Relaxed surfaces of Sr4O3F2 (R-3m)

Miller indices refer to the conventional cell with roughly a = 3.8 Å, c = 37.1 Å. A slab's termination, or an adsorbate's site, needn't be the most stable one. Unless it was free, the lattice is the bulk crystal's, which may come from another functional.

A (0001) slab (2 F, 3 O and 4 Sr atoms), relaxed in r2SCAN:
9
Lattice="3.7625 0 0 -1.8813 3.2584 0 0 0 26.1444" pbc="T T F"
F 0 0 7.693
Sr 0 2.172 8.697
O 1.881 1.086 10.159
Sr 0 0 11.615
O 0 2.172 13.072
Sr 1.881 1.086 14.53
O 0 0 15.985
Sr 0 2.172 17.447
F 1.881 1.086 18.451
